Relaxed structures: Hf3Ru4Al

One point defect at a time was put into Hf3Ru4Al: Ru vacancy (8-fold site); Ru vacancy (14-fold site); Al-on-Hf antisite (14-fold site). The perfect cell has 32 atoms. Its lattice was held, and the atoms relaxed.

A neutral Ru vacancy (8-fold site) in Hf3Ru4Al (R-3m), 32-atom cell, relaxed in r2SCAN:
{"group": "R3m", "cell": {"a": 8.986, "c": 21.946}, "sites": [["Al", "3a", 0, 0, 0.997], ["Al", "9b", 0.0089, 0.5044, 0.0011], ["Hf", "3a", 0, 0, 0.2538], ["Hf", "3a", 0, 0, 0.5002], ["Hf", "3a", 0, 0, 0.7387], ["Hf", "9b", 0.0015, 0.5007, 0.7461], ["Hf", "9b", 0.005, 0.5025, 0.5001], ["Hf", "9b", 0.0105, 0.5052, 0.2563], ["Ru", "3a", 0, 0, 0.1249], ["Ru", "3a", 0, 0, 0.3759], ["Ru", "3a", 0, 0, 0.8753], ["Ru", "9b", 0.0006, 0.5003, 0.6246], ["Ru", "9b", 0.167, 0.334, 0.457], ["Ru", "9b", 0.167, 0.334, 0.2089], ["Ru", "9b", 0.1679, 0.3359, 0.709]]}

A neutral Ru vacancy (8-fold site) in Hf3Ru4Al (R-3m), 32-atom cell, relaxed in PBEsol:
{"group": "R3m", "cell": {"a": 8.933, "c": 21.845}, "sites": [["Al", "3a", 0, 0, 0.9974], ["Al", "9b", 0.0074, 0.5037, 0.0009], ["Hf", "3a", 0, 0, 0.2537], ["Hf", "3a", 0, 0, 0.5003], ["Hf", "3a", 0, 0, 0.7389], ["Hf", "9b", 0.0013, 0.5007, 0.7463], ["Hf", "9b", 0.0049, 0.5025, 0.5002], ["Hf", "9b", 0.0109, 0.5055, 0.2561], ["Ru", "3a", 0, 0, 0.125], ["Ru", "3a", 0, 0, 0.376], ["Ru", "3a", 0, 0, 0.8754], ["Ru", "9b", 0.0007, 0.5003, 0.6246], ["Ru", "9b", 0.167, 0.3339, 0.2087], ["Ru", "9b", 0.1671, 0.3341, 0.4571], ["Ru", "9b", 0.1681, 0.3362, 0.709]]}

A neutral Ru vacancy (14-fold site) in Hf3Ru4Al (R-3m), 32-atom cell, relaxed in r2SCAN:
{"group": "R3m", "cell": {"a": 8.986, "c": 21.946}, "sites": [["Al", "3a", 0, 0, 0.5012], ["Al", "9b", 0.1685, 0.337, 0.8325], ["Hf", "3a", 0, 0, 0.2452], ["Hf", "3a", 0, 0, 0.754], ["Hf", "3a", 0, 0, 0], ["Hf", "9b", 0.0003, 0.5002, 0.246], ["Hf", "9b", 0.0054, 0.5027, 0.0008], ["Hf", "9b", 0.1686, 0.3373, 0.0876], ["Ru", "3a", 0, 0, 0.1239], ["Ru", "3a", 0, 0, 0.6254], ["Ru", "3a", 0, 0, 0.8752], ["Ru", "9b", 0.1668, 0.3337, 0.7089], ["Ru", "9b", 0.1669, 0.3338, 0.9571], ["Ru", "9b", 0.1671, 0.3342, 0.458], ["Ru", "9b", 0.1672, 0.3344, 0.2088]]}

A neutral Ru vacancy (14-fold site) in Hf3Ru4Al (R-3m), 32-atom cell, relaxed in PBEsol:
{"group": "R3m", "cell": {"a": 8.933, "c": 21.845}, "sites": [["Al", "3a", 0, 0, 0.0005], ["Al", "9b", 0.1681, 0.3362, 0.3327], ["Hf", "3a", 0, 0, 0.2537], ["Hf", "3a", 0, 0, 0.5], ["Hf", "3a", 0, 0, 0.7454], ["Hf", "9b", 0.0004, 0.5002, 0.7462], ["Hf", "9b", 0.006, 0.503, 0.5008], ["Hf", "9b", 0.1687, 0.3374, 0.5874], ["Ru", "3a", 0, 0, 0.1255], ["Ru", "3a", 0, 0, 0.3753], ["Ru", "3a", 0, 0, 0.6239], ["Ru", "9b", 0.1668, 0.3337, 0.4572], ["Ru", "9b", 0.1669, 0.3337, 0.2088], ["Ru", "9b", 0.1672, 0.3343, 0.7088], ["Ru", "9b", 0.1673, 0.3345, 0.958]]}

A neutral Al-on-Hf antisite (14-fold site) in Hf3Ru4Al (R-3m), 32-atom cell, relaxed in r2SCAN:
{"group": "R3m", "cell": {"a": 8.986, "c": 21.946}, "sites": [["Al", "3a", 0, 0, 0.0002], ["Al", "3a", 0, 0, 0.7501], ["Al", "9b", 0.1678, 0.3356, 0.3335], ["Hf", "3a", 0, 0, 0.2543], ["Hf", "3a", 0, 0, 0.5004], ["Hf", "9b", 0.0012, 0.5006, 0.745], ["Hf", "9b", 0.0018, 0.5009, 0.2547], ["Hf", "9b", 0.0051, 0.5025, 0.4986], ["Ru", "3a", 0, 0, 0.1242], ["Ru", "3a", 0, 0, 0.3753], ["Ru", "3a", 0, 0, 0.6295], ["Ru", "3a", 0, 0, 0.8763], ["Ru", "9b", 0.0007, 0.5003, 0.8755], ["Ru", "9b", 0.0067, 0.5034, 0.3756], ["Ru", "9b", 0.1668, 0.3335, 0.9574], ["Ru", "9b", 0.1674, 0.3349, 0.4563]]}

A neutral Al-on-Hf antisite (14-fold site) in Hf3Ru4Al (R-3m), 32-atom cell, relaxed in PBEsol:
{"group": "R3m", "cell": {"a": 8.933, "c": 21.845}, "sites": [["Al", "3a", 0, 0, 0.0002], ["Al", "3a", 0, 0, 0.7502], ["Al", "9b", 0.1675, 0.335, 0.3335], ["Hf", "3a", 0, 0, 0.2541], ["Hf", "3a", 0, 0, 0.5004], ["Hf", "9b", 0.0013, 0.5006, 0.7452], ["Hf", "9b", 0.002, 0.501, 0.2545], ["Hf", "9b", 0.0051, 0.5025, 0.4986], ["Ru", "3a", 0, 0, 0.1243], ["Ru", "3a", 0, 0, 0.3754], ["Ru", "3a", 0, 0, 0.6294], ["Ru", "3a", 0, 0, 0.8764], ["Ru", "9b", 0.0007, 0.5003, 0.8753], ["Ru", "9b", 0.0066, 0.5033, 0.3756], ["Ru", "9b", 0.1667, 0.3334, 0.9573], ["Ru", "9b", 0.1673, 0.3346, 0.4565]]}
